Relaxed structures: P-3m1 Sb2Te(0001) on Ibam Ba2ZnBi2(010)

10 cells of Sb2Te(0001) on 3 of Ba2ZnBi2(010), with [1-100] along [100]; the film is strained by −1.4% and −2.3% in the plane and +3.0% along its normal. The learned potential PET-MAD placed the film on the substrate, for up to three pairs of terminations. DFT then relaxed up to 6 Å on each side of the interface, with the rest of the substrate held and the rest of the film rigid, and the same atoms of each slab alone.

The interface (48 Ba, 48 Bi, 60 Sb, 30 Te and 24 Zn atoms), relaxed in r2SCAN+rVV10:
210
Lattice="0 7.3039 0 -21.282 0 0 0 0 57.6" pbc="T T F"
Ba -21.278 1.566 6.84
Ba -14.184 1.566 6.84
Ba -7.09 1.566 6.84
Ba -17.737 5.75 6.838
Ba -10.643 5.75 6.838
Ba -3.549 5.75 6.838
Bi -17.732 2.147 7.093
Bi -10.638 2.147 7.093
Bi -3.544 2.147 7.093
Bi -14.189 5.175 7.094
Bi -7.095 5.175 7.094
Bi -0.001 5.175 7.094
Zn -15.962 3.657 8.748
Zn -8.868 3.657 8.748
Zn -1.774 3.657 8.748
Zn -19.508 3.661 8.751
Zn -12.414 3.661 8.751
Zn -5.32 3.661 8.751
Bi -21.279 2.123 10.346
Bi -14.185 2.123 10.346
Bi -7.091 2.123 10.346
Bi -17.735 5.183 10.346
Bi -10.641 5.183 10.346
Bi -3.546 5.183 10.346
Ba -17.735 1.513 10.701
Ba -10.641 1.513 10.701
Ba -3.547 1.513 10.701
Ba -14.188 5.791 10.701
Ba -7.094 5.791 10.701
Ba 0 5.791 10.701
Ba -14.188 2.139 13.999
Ba -7.094 2.139 13.999
Ba 0 2.139 13.999
Ba -17.735 5.165 13.999
Ba -10.641 5.165 13.999
Ba -3.547 5.165 13.999
Bi -17.735 1.528 14.324
Bi -10.641 1.528 14.324
Bi -3.547 1.528 14.324
Bi -14.188 5.776 14.324
Bi -7.094 5.776 14.324
Bi 0 5.776 14.324
Zn -19.509 0 15.947
Zn -15.962 0 15.947
Zn -12.415 0 15.947
Zn -8.867 0 15.947
Zn -5.321 0 15.947
Zn -1.774 0 15.947
Bi -14.188 1.528 17.57
Bi -7.094 1.528 17.57
Bi 0 1.528 17.57
Bi -17.735 5.776 17.57
Bi -10.641 5.776 17.57
Bi -3.547 5.776 17.57
Ba -17.735 2.139 17.895
Ba -10.641 2.139 17.895
Ba -3.547 2.139 17.895
Ba -14.188 5.165 17.895
Ba -7.094 5.165 17.895
Ba 0 5.165 17.895
Ba -14.188 1.513 21.192
Ba -7.094 1.513 21.192
Ba 0 1.513 21.192
Ba -17.735 5.791 21.192
Ba -10.641 5.791 21.192
Ba -3.547 5.791 21.192
Bi -17.735 2.124 21.517
Bi -10.641 2.124 21.517
Bi -3.547 2.124 21.517
Bi -14.188 5.179 21.517
Bi -7.094 5.179 21.517
Bi 0 5.179 21.517
Zn -19.509 3.652 23.14
Zn -15.962 3.652 23.14
Zn -12.415 3.652 23.14
Zn -8.867 3.652 23.14
Zn -5.321 3.652 23.14
Zn -1.774 3.652 23.14
Bi -14.188 2.124 24.763
Bi -7.094 2.124 24.763
Bi 0 2.124 24.763
Bi -17.735 5.179 24.763
Bi -10.641 5.179 24.763
Bi -3.547 5.179 24.763
Ba -17.735 1.513 25.088
Ba -10.641 1.513 25.088
Ba -3.547 1.513 25.088
Ba -14.188 5.791 25.088
Ba -7.094 5.791 25.088
Ba 0 5.791 25.088
Ba -7.087 2.134 28.398
Ba -0.014 2.139 28.398
Ba -14.186 2.15 28.388
Ba -17.744 5.15 28.394
Ba -10.629 5.154 28.394
Ba -3.552 5.163 28.392
Bi -17.748 1.525 28.694
Bi -10.625 1.526 28.711
Bi -3.554 1.527 28.749
Bi -14.184 5.778 28.684
Bi -7.09 5.77 28.743
Bi -0.012 5.774 28.729
Zn -15.968 0.001 30.298
Zn -19.517 7.302 30.333
Zn -12.403 7.302 30.311
Zn -8.858 7.296 30.358
Zn -5.321 7.285 30.377
Zn -1.787 7.288 30.37
Bi -14.19 1.539 31.937
Bi -21.278 1.548 31.962
Bi -7.1 1.557 31.962
Bi -3.553 5.736 31.953
Bi -17.731 5.757 31.961
Bi -10.645 5.759 31.968
Ba -14.202 5.25 32.233
Ba -17.716 2.028 32.277
Ba -10.669 2.066 32.29
Ba -3.542 2.135 32.325
Ba -21.238 5.192 32.313
Ba -7.126 5.159 32.348
Sb -20.354 0.026 35.179
Sb -16.051 0.028 35.164
Sb -11.895 0.024 35.17
Sb -7.587 0.03 35.172
Sb -3.301 0.012 35.217
Sb -13.949 3.606 35.344
Sb -1.226 3.633 35.32
Sb -18.259 3.715 35.327
Sb -9.66 3.717 35.301
Sb -5.447 3.667 35.302
Sb -9.726 1.191 36.745
Sb -18.209 1.184 36.766
Sb -5.473 1.178 36.782
Sb -1.161 1.174 36.829
Sb -16.092 4.907 36.804
Sb -11.817 4.912 36.797
Sb -3.332 4.901 36.817
Sb -13.978 1.176 36.861
Sb -20.386 4.892 36.859
Sb -7.555 4.892 36.875
Sb -20.348 2.422 39.105
Sb -16.095 2.418 39.119
Sb -11.838 2.418 39.124
Sb -7.582 2.425 39.102
Sb -3.324 2.419 39.132
Sb -18.224 6.065 39.13
Sb -13.965 6.069 39.145
Sb -9.705 6.069 39.133
Sb -5.456 6.072 39.143
Sb -1.194 6.071 39.147
Sb -18.221 3.615 40.682
Sb -13.965 3.615 40.682
Sb -9.709 3.615 40.682
Sb -5.452 3.615 40.682
Sb -1.196 3.615 40.682
Sb -20.349 7.267 40.682
Sb -16.093 7.267 40.682
Sb -11.837 7.267 40.682
Sb -7.58 7.267 40.682
Sb -3.324 7.267 40.682
Te -18.221 1.192 43.352
Te -13.965 1.192 43.352
Te -9.708 1.192 43.352
Te -5.452 1.192 43.352
Te -1.195 1.192 43.352
Te -20.349 4.844 43.352
Te -16.093 4.844 43.352
Te -11.836 4.844 43.352
Te -7.58 4.844 43.352
Te -3.324 4.844 43.352
Sb -20.349 2.404 45.083
Sb -16.093 2.404 45.083
Sb -11.836 2.404 45.083
Sb -7.58 2.404 45.083
Sb -3.323 2.404 45.083
Sb -18.221 6.056 45.083
Sb -13.964 6.056 45.083
Sb -9.708 6.056 45.083
Sb -5.452 6.056 45.083
Sb -1.195 6.056 45.083
Te -18.22 3.611 47.045
Te -13.964 3.611 47.045
Te -9.708 3.611 47.045
Te -5.451 3.611 47.045
Te -1.195 3.611 47.045
Te -20.349 7.263 47.045
Te -16.092 7.263 47.045
Te -11.836 7.263 47.045
Te -7.58 7.263 47.045
Te -3.323 7.263 47.045
Sb -18.215 1.171 49.046
Sb -13.959 1.171 49.046
Sb -9.703 1.171 49.046
Sb -5.446 1.171 49.046
Sb -1.19 1.171 49.046
Sb -20.344 4.822 49.046
Sb -16.087 4.822 49.046
Sb -11.831 4.822 49.046
Sb -7.574 4.822 49.046
Sb -3.318 4.822 49.046
Te -20.349 2.378 50.76
Te -16.092 2.378 50.76
Te -11.836 2.378 50.76
Te -7.58 2.378 50.76
Te -3.323 2.378 50.76
Te -18.221 6.03 50.76
Te -13.964 6.03 50.76
Te -9.708 6.03 50.76
Te -5.451 6.03 50.76
Te -1.195 6.03 50.76

The strained slab of P-3m1 Sb2Te(0001) alone (60 Sb and 30 Te atoms), relaxed in r2SCAN+rVV10:
90
Lattice="0 7.3039 0 -21.282 0 0 0 0 28.8" pbc="T T F"
Sb -20.352 0.012 6.635
Sb -16.095 0.011 6.635
Sb -11.84 0.012 6.635
Sb -7.583 0.011 6.636
Sb -3.326 0.013 6.635
Sb -18.223 3.665 6.636
Sb -13.969 3.664 6.635
Sb -9.713 3.666 6.636
Sb -5.455 3.665 6.637
Sb -1.198 3.665 6.636
Sb -18.222 1.223 8.187
Sb -13.967 1.223 8.188
Sb -9.71 1.222 8.186
Sb -5.454 1.222 8.186
Sb -1.196 1.222 8.187
Sb -20.349 4.875 8.188
Sb -16.094 4.876 8.187
Sb -11.84 4.875 8.188
Sb -7.583 4.875 8.188
Sb -3.325 4.876 8.187
Sb -20.353 2.428 10.538
Sb -16.096 2.428 10.538
Sb -11.84 2.428 10.538
Sb -7.583 2.427 10.537
Sb -3.327 2.428 10.538
Sb -18.223 6.08 10.537
Sb -13.968 6.08 10.538
Sb -9.712 6.08 10.538
Sb -5.455 6.08 10.538
Sb -1.198 6.08 10.538
Sb -18.225 3.635 12.088
Sb -13.969 3.635 12.088
Sb -9.713 3.635 12.088
Sb -5.456 3.635 12.088
Sb -1.2 3.635 12.088
Sb -20.354 7.287 12.088
Sb -16.097 7.287 12.088
Sb -11.841 7.287 12.088
Sb -7.584 7.287 12.088
Sb -3.328 7.287 12.088
Te -18.225 1.211 14.758
Te -13.969 1.211 14.758
Te -9.712 1.211 14.758
Te -5.456 1.211 14.758
Te -1.199 1.211 14.758
Te -20.353 4.863 14.758
Te -16.097 4.863 14.758
Te -11.84 4.863 14.758
Te -7.584 4.863 14.758
Te -3.328 4.863 14.758
Sb -20.353 2.423 16.488
Sb -16.096 2.423 16.488
Sb -11.84 2.423 16.488
Sb -7.584 2.423 16.488
Sb -3.327 2.423 16.488
Sb -18.225 6.075 16.488
Sb -13.968 6.075 16.488
Sb -9.712 6.075 16.488
Sb -5.455 6.075 16.488
Sb -1.199 6.075 16.488
Te -18.224 3.631 18.451
Te -13.968 3.631 18.451
Te -9.712 3.631 18.451
Te -5.455 3.631 18.451
Te -1.199 3.631 18.451
Te -20.353 7.282 18.451
Te -16.096 7.282 18.451
Te -11.84 7.282 18.451
Te -7.583 7.282 18.451
Te -3.327 7.282 18.451
Sb -18.219 1.19 20.452
Sb -13.963 1.19 20.452
Sb -9.707 1.19 20.452
Sb -5.45 1.19 20.452
Sb -1.194 1.19 20.452
Sb -20.348 4.842 20.452
Sb -16.091 4.842 20.452
Sb -11.835 4.842 20.452
Sb -7.579 4.842 20.452
Sb -3.322 4.842 20.452
Te -20.353 2.398 22.166
Te -16.096 2.398 22.166
Te -11.84 2.398 22.166
Te -7.584 2.398 22.166
Te -3.327 2.398 22.166
Te -18.225 6.05 22.166
Te -13.968 6.05 22.166
Te -9.712 6.05 22.166
Te -5.455 6.05 22.166
Te -1.199 6.05 22.166

The interface (48 Ba, 48 Bi, 60 Sb, 30 Te and 24 Zn atoms), relaxed in r2SCAN+rVV10:
210
Lattice="0 7.3039 0 -21.282 0 0 0 0 57.6" pbc="T T F"
Ba -21.278 1.566 6.766
Ba -14.184 1.566 6.766
Ba -7.09 1.566 6.766
Ba -17.737 5.75 6.763
Ba -10.643 5.75 6.763
Ba -3.549 5.75 6.763
Bi -17.732 2.147 7.019
Bi -10.638 2.147 7.019
Bi -3.544 2.147 7.019
Bi -14.189 5.175 7.02
Bi -7.095 5.175 7.02
Bi -0.001 5.175 7.02
Zn -19.508 3.661 8.676
Zn -15.962 3.657 8.674
Zn -12.414 3.661 8.676
Zn -8.868 3.657 8.674
Zn -5.32 3.661 8.676
Zn -1.774 3.657 8.674
Bi -21.279 2.123 10.272
Bi -14.185 2.123 10.272
Bi -7.091 2.123 10.272
Bi -17.735 5.183 10.272
Bi -10.641 5.183 10.272
Bi -3.546 5.183 10.272
Ba -17.735 1.513 10.627
Ba -10.641 1.513 10.627
Ba -3.547 1.513 10.627
Ba -14.188 5.791 10.627
Ba -7.094 5.791 10.627
Ba 0 5.791 10.627
Ba -14.188 2.139 13.925
Ba -7.094 2.139 13.925
Ba 0 2.139 13.925
Ba -17.735 5.165 13.925
Ba -10.641 5.165 13.925
Ba -3.547 5.165 13.925
Bi -17.735 1.528 14.25
Bi -10.641 1.528 14.25
Bi -3.547 1.528 14.25
Bi -14.188 5.776 14.25
Bi -7.094 5.776 14.25
Bi 0 5.776 14.25
Zn -19.509 0 15.873
Zn -15.962 0 15.873
Zn -12.415 0 15.873
Zn -8.867 0 15.873
Zn -5.321 0 15.873
Zn -1.774 0 15.873
Bi -14.188 1.528 17.496
Bi -7.094 1.528 17.496
Bi 0 1.528 17.496
Bi -17.735 5.776 17.496
Bi -10.641 5.776 17.496
Bi -3.547 5.776 17.496
Ba -17.735 2.139 17.82
Ba -10.641 2.139 17.82
Ba -3.547 2.139 17.82
Ba -14.188 5.165 17.82
Ba -7.094 5.165 17.82
Ba 0 5.165 17.82
Ba -14.188 1.513 21.118
Ba -7.094 1.513 21.118
Ba 0 1.513 21.118
Ba -17.735 5.791 21.118
Ba -10.641 5.791 21.118
Ba -3.547 5.791 21.118
Bi -17.735 2.124 21.443
Bi -10.641 2.124 21.443
Bi -3.547 2.124 21.443
Bi -14.188 5.179 21.443
Bi -7.094 5.179 21.443
Bi 0 5.179 21.443
Zn -19.509 3.652 23.066
Zn -15.962 3.652 23.066
Zn -12.415 3.652 23.066
Zn -8.867 3.652 23.066
Zn -5.321 3.652 23.066
Zn -1.774 3.652 23.066
Bi -14.188 2.124 24.689
Bi -7.094 2.124 24.689
Bi 0 2.124 24.689
Bi -17.735 5.179 24.689
Bi -10.641 5.179 24.689
Bi -3.547 5.179 24.689
Ba -17.735 1.513 25.014
Ba -10.641 1.513 25.014
Ba -3.547 1.513 25.014
Ba -14.188 5.791 25.014
Ba -7.094 5.791 25.014
Ba 0 5.791 25.014
Ba -14.176 2.139 28.33
Ba -7.102 2.138 28.33
Ba 0.001 2.151 28.318
Ba -17.723 5.15 28.32
Ba -10.638 5.172 28.316
Ba -3.556 5.151 28.32
Bi -17.722 1.522 28.639
Bi -3.557 1.523 28.642
Bi 0.001 5.778 28.631
Bi -10.638 1.542 28.689
Bi -14.174 5.775 28.67
Bi -7.103 5.774 28.673
Zn -19.498 7.298 30.239
Zn -1.78 7.298 30.242
Zn -12.405 0.001 30.308
Zn -8.872 0.001 30.31
Zn -15.952 7.297 30.275
Zn -5.327 7.296 30.28
Bi -14.194 1.544 31.891
Bi -7.085 1.544 31.894
Bi -21.279 1.552 31.852
Bi -17.732 5.749 31.877
Bi -10.639 5.735 31.866
Bi -3.545 5.748 31.878
Ba -17.764 2.03 32.248
Ba -21.277 5.296 32.244
Ba -3.512 2.035 32.251
Ba -10.642 2.125 32.33
Ba -14.214 5.195 32.291
Ba -7.066 5.189 32.296
Te -19.224 7.234 35.096
Te -10.671 7.204 35.135
Te -2.115 7.232 35.097
Te -12.75 3.567 35.195
Te -8.582 3.571 35.196
Te -14.921 7.28 35.16
Te -6.418 7.282 35.162
Te -0.033 3.538 35.259
Te -17.018 3.646 35.279
Te -4.321 3.646 35.275
Sb -12.783 1.114 36.908
Sb -8.557 1.117 36.91
Sb -0.028 1.061 36.868
Sb -10.668 4.765 36.922
Sb -17.066 1.175 36.965
Sb -4.272 1.173 36.961
Sb -19.189 4.826 36.964
Sb -2.151 4.822 36.963
Sb -14.913 4.902 37.026
Sb -6.424 4.904 37.029
Te -14.94 2.329 38.927
Te -6.399 2.328 38.927
Te -19.172 2.359 38.922
Te -10.669 2.363 38.905
Te -2.167 2.359 38.92
Te -17.042 5.986 38.911
Te -12.789 6.004 38.938
Te -8.548 6.004 38.938
Te -4.297 5.988 38.913
Te -0.029 5.996 38.94
Sb -17.053 3.537 40.931
Sb -12.797 3.537 40.931
Sb -8.541 3.537 40.931
Sb -4.284 3.537 40.931
Sb -0.028 3.537 40.931
Sb -19.182 7.189 40.931
Sb -14.925 7.189 40.931
Sb -10.669 7.189 40.931
Sb -6.413 7.189 40.931
Sb -2.156 7.189 40.931
Te -17.055 1.099 42.662
Te -12.798 1.099 42.662
Te -8.542 1.099 42.662
Te -4.285 1.099 42.662
Te -0.029 1.099 42.662
Te -19.183 4.751 42.662
Te -14.926 4.751 42.662
Te -10.67 4.751 42.662
Te -6.413 4.751 42.662
Te -2.157 4.751 42.662
Sb -19.182 2.33 45.33
Sb -14.925 2.33 45.33
Sb -10.669 2.33 45.33
Sb -6.413 2.33 45.33
Sb -2.156 2.33 45.33
Sb -17.053 5.982 45.33
Sb -12.797 5.982 45.33
Sb -8.541 5.982 45.33
Sb -4.284 5.982 45.33
Sb -0.028 5.982 45.33
Sb -17.049 3.544 46.88
Sb -12.793 3.544 46.88
Sb -8.537 3.544 46.88
Sb -4.28 3.544 46.88
Sb -0.024 3.544 46.88
Sb -19.178 7.195 46.88
Sb -14.921 7.195 46.88
Sb -10.665 7.195 46.88
Sb -6.409 7.195 46.88
Sb -2.152 7.195 46.88
Sb -17.05 1.103 49.24
Sb -12.794 1.103 49.24
Sb -8.537 1.103 49.24
Sb -4.281 1.103 49.24
Sb -0.025 1.103 49.24
Sb -19.178 4.755 49.24
Sb -14.922 4.755 49.24
Sb -10.666 4.755 49.24
Sb -6.409 4.755 49.24
Sb -2.153 4.755 49.24
Sb -19.18 2.314 50.79
Sb -14.923 2.314 50.79
Sb -10.667 2.314 50.79
Sb -6.41 2.314 50.79
Sb -2.154 2.314 50.79
Sb -17.052 5.966 50.79
Sb -12.795 5.966 50.79
Sb -8.539 5.966 50.79
Sb -4.282 5.966 50.79
Sb -0.026 5.966 50.79

The strained slab of P-3m1 Sb2Te(0001) alone (60 Sb and 30 Te atoms), relaxed in r2SCAN+rVV10:
90
Lattice="0 7.3039 0 -21.282 0 0 0 0 28.8" pbc="T T F"
Te -17.057 3.613 6.617
Te -12.8 3.613 6.617
Te -8.544 3.613 6.617
Te -4.288 3.613 6.617
Te -0.031 3.613 6.617
Te -19.185 7.265 6.617
Te -14.929 7.265 6.617
Te -10.672 7.265 6.617
Te -6.416 7.265 6.617
Te -2.159 7.265 6.617
Sb -17.056 1.168 8.32
Sb -12.8 1.168 8.32
Sb -8.543 1.168 8.32
Sb -4.287 1.168 8.32
Sb -0.031 1.168 8.32
Sb -19.184 4.82 8.32
Sb -14.928 4.82 8.32
Sb -10.672 4.82 8.32
Sb -6.415 4.82 8.32
Sb -2.159 4.82 8.32
Te -19.185 2.369 10.32
Te -14.929 2.369 10.32
Te -10.673 2.369 10.32
Te -6.416 2.369 10.32
Te -2.16 2.369 10.32
Te -17.057 6.021 10.32
Te -12.801 6.021 10.32
Te -8.544 6.021 10.32
Te -4.288 6.021 10.32
Te -0.032 6.021 10.32
Sb -17.057 3.568 12.309
Sb -12.801 3.568 12.309
Sb -8.544 3.568 12.309
Sb -4.288 3.568 12.309
Sb -0.032 3.568 12.309
Sb -19.185 7.22 12.309
Sb -14.929 7.22 12.309
Sb -10.672 7.22 12.309
Sb -6.416 7.22 12.309
Sb -2.16 7.22 12.309
Te -17.058 1.13 14.04
Te -12.802 1.13 14.04
Te -8.545 1.13 14.04
Te -4.289 1.13 14.04
Te -0.032 1.13 14.04
Te -19.186 4.782 14.04
Te -14.93 4.782 14.04
Te -10.673 4.782 14.04
Te -6.417 4.782 14.04
Te -2.161 4.782 14.04
Sb -19.185 2.361 16.708
Sb -14.929 2.361 16.708
Sb -10.673 2.361 16.708
Sb -6.416 2.361 16.708
Sb -2.16 2.361 16.708
Sb -17.057 6.013 16.708
Sb -12.801 6.013 16.708
Sb -8.544 6.013 16.708
Sb -4.288 6.013 16.708
Sb -0.032 6.013 16.708
Sb -17.053 3.574 18.258
Sb -12.797 3.574 18.258
Sb -8.54 3.574 18.258
Sb -4.284 3.574 18.258
Sb -0.027 3.574 18.258
Sb -19.181 7.226 18.258
Sb -14.925 7.226 18.258
Sb -10.668 7.226 18.258
Sb -6.412 7.226 18.258
Sb -2.156 7.226 18.258
Sb -17.054 1.133 20.618
Sb -12.797 1.133 20.618
Sb -8.541 1.133 20.618
Sb -4.285 1.133 20.618
Sb -0.028 1.133 20.618
Sb -19.182 4.785 20.618
Sb -14.925 4.785 20.618
Sb -10.669 4.785 20.618
Sb -6.413 4.785 20.618
Sb -2.156 4.785 20.618
Sb -19.183 2.344 22.168
Sb -14.927 2.344 22.168
Sb -10.67 2.344 22.168
Sb -6.414 2.344 22.168
Sb -2.158 2.344 22.168
Sb -17.055 5.996 22.168
Sb -12.799 5.996 22.168
Sb -8.542 5.996 22.168
Sb -4.286 5.996 22.168
Sb -0.029 5.996 22.168
